Relaxed structures: KNbO3/Sr0.5Ca0.5HfO3 on CaZrO3(001)

Each layer is strained to the substrate's lattice, and an alloy is one ordered cell. In a superlattice, the layers' middles were held while the interfaces relaxed.

Bulk Sr0.5Ca0.5HfO3, strained in its (001) plane, started from a⁻a⁻c⁻ tilts (Sr0.5Ca0.5HfO3), relaxed in r2SCAN:
{"group": "P2/c", "cell": {"a": 5.671, "b": 5.671, "c": 8.195, "beta": 90.06}, "sites": [["Ca", "2e", 0, 0.0114, 0.25], ["Hf", "2c", 0, 0.5, 0], ["Hf", "2d", 0.5, 0, 0], ["O", "2e", 0, 0.428, 0.25], ["O", "2f", 0.5, 0.0545, 0.25], ["O", "4g", 0.1922, 0.1929, 0.5338], ["O", "4g", 0.3033, 0.3038, 0.9756], ["Sr", "2f", 0.5, 0.4955, 0.25]]}

A superlattice of the two layers (6 Ca, 13 Hf, 11 K, 11 Nb, 72 O and 7 Sr atoms), relaxed in r2SCAN:
120
Lattice="5.671 0 0 0 5.671 0 0 0 48.3725" pbc="T T T"
Nb 5.63 0.01 -0.004
O 4.429 4.133 0.085
O 0.102 0.027 1.961
K 0.033 2.823 2.022
O 2.733 2.803 2.049
K 2.88 5.649 2.022
O 1.392 1.398 4.04
O 4.235 1.411 3.977
Nb 2.974 2.824 3.979
O 4.232 4.246 3.96
O 1.385 4.255 4.02
Nb 0.145 5.665 4.013
K 0.032 2.833 6.005
O 2.833 2.836 5.998
K 2.872 5.666 6.003
O 5.647 5.663 5.988
Nb 0 0 7.982
O 1.418 1.418 7.982
O 4.253 1.418 7.982
Nb 2.836 2.836 7.982
O 1.418 4.253 7.982
O 4.253 4.253 7.982
O 0 0 9.978
K 2.836 0 9.978
K 0 2.835 9.978
O 2.835 2.836 9.978
Nb 0 0 11.973
O 1.418 1.418 11.973
O 4.253 1.418 11.973
Nb 2.836 2.836 11.973
O 1.418 4.253 11.973
O 4.253 4.253 11.973
O 0 0 13.969
K 2.835 0 13.969
K 0 2.836 13.969
O 2.836 2.835 13.969
O 1.376 1.419 15.947
Nb 0.129 0.007 15.958
O 4.217 1.427 15.969
Nb 2.959 2.842 15.962
O 1.38 4.261 15.95
O 4.212 4.254 15.975
K 2.857 0.039 17.927
O 2.769 2.818 17.945
K 0.03 2.873 17.944
O 0.014 5.667 17.952
Nb 5.655 0.129 19.949
O 4.232 1.392 19.896
Nb 2.847 2.977 19.948
O 4.231 4.255 19.876
O 1.428 1.374 20.041
O 1.439 4.268 20.016
O 2.971 2.808 21.876
O 5.473 5.614 21.881
Sr 2.829 0.148 21.954
K 0.004 2.899 21.953
O 1.216 1.624 23.819
O 1.752 4.551 23.782
Hf 2.823 2.825 24.028
Hf 0.039 5.639 24.019
O 4.02 1.151 24.116
O 4.532 3.98 24.406
O 0.355 0.221 26.038
Ca 0.026 2.628 26.004
O 2.377 2.862 26.039
Sr 2.88 5.515 25.997
O 4.564 3.946 27.65
O 3.978 1.13 27.819
Hf 2.858 2.84 28.068
Hf 0.002 5.663 28.067
O 1.702 4.521 28.309
O 1.148 1.693 28.467
Sr 2.804 0.189 30.086
O 3.349 2.817 30.091
Ca 0.024 3.03 30.074
O 5.273 5.403 30.091
O 1.137 1.699 31.688
O 1.69 4.524 31.862
Hf 0 0 32.113
Hf 2.836 2.836 32.113
O 3.981 1.147 32.364
O 4.534 3.972 32.538
O 0.397 0.262 34.145
Ca 5.654 2.639 34.145
O 2.331 2.852 34.145
Sr 2.87 5.484 34.145
O 4.534 3.972 35.753
O 3.981 1.147 35.927
Hf 0 0 36.178
Hf 2.836 2.836 36.178
O 1.69 4.524 36.429
O 1.137 1.699 36.602
Sr 2.801 0.187 38.21
O 3.34 2.819 38.21
Ca 0.017 3.032 38.21
O 5.274 5.409 38.21
O 1.136 1.7 39.81
O 1.685 4.527 39.997
Hf 5.667 0.008 40.237
Hf 2.834 2.838 40.236
O 3.975 1.148 40.483
O 4.529 3.978 40.673
O 0.38 0.285 42.272
Ca 5.65 2.657 42.286
O 2.327 2.839 42.265
Sr 2.866 5.49 42.272
O 4.525 3.98 43.908
O 3.953 1.14 44.088
Hf 0.001 0.011 44.295
Hf 2.806 2.833 44.294
O 1.705 4.563 44.498
O 1.091 1.74 44.728
Sr 2.809 0.119 46.346
O 3.255 2.861 46.319
O 5.36 5.457 46.346
Ca 5.628 3.012 46.406
O 1.249 1.508 48.005
O 1.494 4.382 48.097
Hf 2.833 2.861 48.347
O 4.151 1.238 48.36
